Relaxed structures: SiSe2

In SiSe2, one Si atom in 8 (site 2 of 2) was replaced by Rh, W or Re. All runs used one cell of 24 atoms, in which the atoms and the lattice relaxed.

Rh substituting for Si (site 2 of 2) in SiSe2 (P21/c), 1 in 8, relaxed in r2SCAN+D3(BJ):
24
Lattice="-1.1572 0.0713 6.0974 6.3179 0.0788 -0.1518 0.2001 16.71 0.2188" pbc="T T T"
Si 0.409 1.248 0.638
Si 4.054 11.678 0.851
Se 5.625 3.188 1.184
Se 5.994 16.078 1.448
Se 2.401 1.731 1.588
Se 0.104 7.55 1.615
Se 3.187 9.684 1.563
Se 3.071 13.58 1.621
Se 2.61 5.272 1.673
Se -0.11 11.394 1.727
Si 5.341 9.479 2.266
Rh 1.28 3.587 2.661
Si 0.432 7.208 3.842
Si 3.462 13.568 3.879
Se -0.334 5.051 4.247
Se -0.812 0.907 4.478
Se 2.543 15.551 4.519
Se 5.602 13.838 4.613
Se 2.537 3.15 4.679
Se -0.67 9.031 4.653
Se 2.531 11.647 4.693
Se 2.479 7.016 4.835
Si 4.674 15.813 5.304
Si 1.602 4.995 5.545

Rh substituting for Si (site 2 of 2) in SiSe2 (P21/c), 1 in 8, relaxed in rVV10:
24
Lattice="-1.1249 0.0638 6.1483 6.2789 0.082 -0.1272 0.2053 16.9108 0.1996" pbc="T T T"
Si 0.43 1.235 0.668
Si 3.985 11.82 0.798
Se 5.591 3.2 1.288
Se 5.968 16.226 1.486
Se 2.467 1.73 1.626
Se 0.104 7.616 1.609
Se 3.102 9.801 1.551
Se 3.01 13.777 1.562
Se -0.103 11.534 1.67
Se 2.705 5.385 1.768
Si 5.293 9.597 2.278
Rh 1.333 3.631 2.719
Si 0.464 7.311 3.881
Si 3.411 13.711 3.855
Se -0.301 5.119 4.336
Se -0.803 0.908 4.512
Se 2.48 15.723 4.538
Se 5.586 13.968 4.619
Se -0.649 9.18 4.686
Se 2.48 11.736 4.658
Se 2.597 3.186 4.783
Se 2.556 7.14 4.883
Si 4.648 15.973 5.351
Si 1.68 5.09 5.653

Rh substituting for Si (site 2 of 2) in SiSe2 (P21/c), 1 in 8, relaxed in HSE06+D3(BJ):
24
Lattice="-1.2027 0.0897 6.0159 6.1802 0.0556 -0.2226 0.1399 16.1574 0.2598" pbc="T T T"
Si 0.451 1.23 0.637
Si 3.837 11.286 0.705
Se 5.536 3.153 1.065
Se 2.868 13.195 1.445
Se 5.775 15.515 1.385
Se 2.967 9.33 1.483
Se 0.009 7.235 1.619
Se 2.406 1.666 1.654
Se -0.199 11.054 1.651
Se 2.618 5.132 1.797
Si 5.117 9.144 2.173
Rh 1.259 3.465 2.745
Si 3.234 13.103 3.69
Si 0.372 6.967 3.842
Se -0.38 4.835 4.31
Se -0.791 0.937 4.399
Se 5.362 13.328 4.445
Se 2.33 15.069 4.368
Se 2.29 11.191 4.481
Se -0.744 8.781 4.626
Se 2.51 3.008 4.746
Se 2.414 6.825 4.828
Si 4.447 15.288 5.164
Si 1.542 4.84 5.602

W substituting for Si (site 2 of 2) in SiSe2 (P21/c), 1 in 8, relaxed in r2SCAN+D3(BJ):
24
Lattice="-1.2332 0.0344 6.2089 6.3704 0.0379 -0.2231 0.1015 16.9122 0.1095" pbc="T T T"
Si 0.567 0.97 0.732
Si 3.895 11.79 0.712
Se 6.007 15.978 1.315
Se 6.062 11.578 1.397
Se -0.197 3.033 1.541
Se 2.998 5.39 1.468
Se 3.027 9.81 1.459
Se 2.89 13.662 1.544
Se 2.727 1.394 1.584
Se -0.188 7.665 1.652
Si 5.185 9.619 2.172
W 1.963 3.456 2.393
Si 3.279 13.61 3.808
Si 0.131 7.442 3.897
Se 5.428 0.802 4.43
Se 5.499 9.381 4.423
Se 5.436 13.844 4.498
Se 2.388 15.588 4.517
Se 2.304 7.238 4.571
Se -0.741 5.489 4.712
Se 2.295 11.727 4.658
Se 2.316 3.282 4.757
Si 4.539 15.804 5.275
Si 1.426 5.301 5.405

W substituting for Si (site 2 of 2) in SiSe2 (P21/c), 1 in 8, relaxed in rVV10:
24
Lattice="-1.243 0.0601 6.2603 6.3365 0.0474 -0.2416 0.1274 17.0805 0.1843" pbc="T T T"
Si 3.841 11.919 0.662
Si 0.572 0.959 0.752
Se 6.041 11.718 1.386
Se 5.925 16.106 1.352
Se 2.956 9.916 1.456
Se 2.828 13.842 1.476
Se -0.165 3.108 1.621
Se 3.069 5.48 1.623
Se 2.79 1.435 1.696
Se -0.167 7.729 1.721
Si 5.146 9.737 2.202
W 2.003 3.501 2.52
Si 3.225 13.764 3.778
Si 0.151 7.538 4.009
Se 5.392 0.846 4.42
Se 5.457 9.525 4.5
Se 5.41 13.996 4.512
Se 2.311 15.771 4.506
Se 2.237 11.829 4.623
Se 2.361 7.346 4.707
Se 2.378 3.317 4.912
Se -0.735 5.558 4.869
Si 4.49 15.985 5.32
Si 1.47 5.38 5.574

W substituting for Si (site 2 of 2) in SiSe2 (P21/c), 1 in 8, relaxed in HSE06+D3(BJ) (doubtful: this method may have relaxed the cell to another structure than the given one):
24
Lattice="-1.0304 0.0472 6.0725 6.1976 0.0584 -0.0444 0.1624 16.1766 0.1615" pbc="T T T"
Si 0.464 1.168 0.689
Si 3.88 11.282 0.838
Se 5.653 3.131 1.368
Se 0.048 7.231 1.549
Se 6.042 11.109 1.524
Se 5.849 15.453 1.506
Se 3.039 9.309 1.619
Se 2.916 13.171 1.631
Se 2.452 1.554 1.744
Se 2.765 5.263 1.682
Si 5.194 9.151 2.295
W 1.478 3.543 2.661
Si 0.481 6.994 3.764
Si 3.371 13.074 3.865
Se -0.281 4.879 4.339
Se -0.67 0.862 4.491
Se -0.62 8.804 4.566
Se 5.518 13.279 4.57
Se 2.49 15.035 4.587
Se 2.54 6.893 4.722
Se 2.444 11.16 4.679
Se 2.555 2.932 4.769
Si 4.63 15.235 5.345
Si 1.718 4.874 5.468

Re substituting for Si (site 2 of 2) in SiSe2 (P21/c), 1 in 8, spin-polarized, relaxed in r2SCAN+D3(BJ):
24
Lattice="-1.1482 0.0139 6.1624 6.3129 0.042 -0.1465 0.1108 16.9839 0.0596" pbc="T T T"
Si 0.559 1.011 0.737
Si 3.903 11.832 0.762
Se 6.036 3.073 1.354
Se 2.914 5.405 1.446
Se 6.067 11.61 1.449
Se 5.981 16.103 1.371
Se 3.033 9.845 1.488
Se 2.672 1.375 1.589
Se -0.139 7.684 1.587
Se 2.925 13.722 1.581
Si 5.189 9.641 2.202
Re 1.881 3.483 2.332
Si 0.198 7.44 3.829
Si 3.324 13.669 3.84
Se 5.517 9.384 4.447
Se 5.442 0.815 4.482
Se 5.48 13.918 4.532
Se 2.426 15.647 4.543
Se 2.411 3.291 4.626
Se -0.664 5.456 4.576
Se 2.353 7.241 4.552
Se 2.369 11.766 4.667
Si 1.483 5.273 5.335
Si 4.574 15.881 5.287

Re substituting for Si (site 2 of 2) in SiSe2 (P21/c), 1 in 8, spin-polarized, relaxed in rVV10:
24
Lattice="-1.1789 0.0301 6.2223 6.2832 0.0472 -0.1848 0.1239 17.1369 0.1062" pbc="T T T"
Si 3.831 11.951 0.686
Si 0.57 1.006 0.755
Se 6.027 11.736 1.41
Se 5.917 16.221 1.376
Se 2.941 9.943 1.457
Se 2.845 13.892 1.492
Se 2.733 1.379 1.64
Se -0.227 3.088 1.58
Se 3.011 5.474 1.575
Se -0.148 7.737 1.643
Si 5.13 9.744 2.204
Re 1.959 3.509 2.431
Si 3.238 13.8 3.79
Si 0.189 7.523 3.931
Se 5.377 0.857 4.468
Se 5.454 9.514 4.495
Se 5.424 14.047 4.523
Se 2.317 15.804 4.522
Se 2.276 11.848 4.612
Se -0.69 5.523 4.742
Se 2.385 7.338 4.658
Se 2.458 3.309 4.757
Si 4.496 16.037 5.308
Si 1.508 5.34 5.482

Re substituting for Si (site 2 of 2) in SiSe2 (P21/c), 1 in 8, spin-polarized, relaxed in HSE06+D3(BJ) (doubtful: this method may have relaxed the cell to another structure than the given one):
24
Lattice="-1.0434 0.0492 6.0325 6.1664 0.0569 -0.0631 0.156 16.3106 0.1675" pbc="T T T"
Si 0.467 1.146 0.694
Si 3.844 11.374 0.827
Se 5.6 3.089 1.388
Se 0.009 7.307 1.547
Se 6.001 11.194 1.521
Se 5.829 15.567 1.509
Se 2.995 9.401 1.598
Se 2.891 13.276 1.597
Se 2.46 1.574 1.672
Se 2.67 5.323 1.672
Si 5.148 9.232 2.28
Re 1.447 3.551 2.615
Si 0.469 7.067 3.758
Si 3.329 13.186 3.832
Se -0.242 4.926 4.266
Se -0.704 0.86 4.465
Se 5.472 13.398 4.546
Se 2.444 15.151 4.541
Se -0.615 8.886 4.566
Se 2.407 11.263 4.627
Se 2.578 3.003 4.67
Se 2.54 6.947 4.688
Si 4.577 15.354 5.307
Si 1.731 4.926 5.453
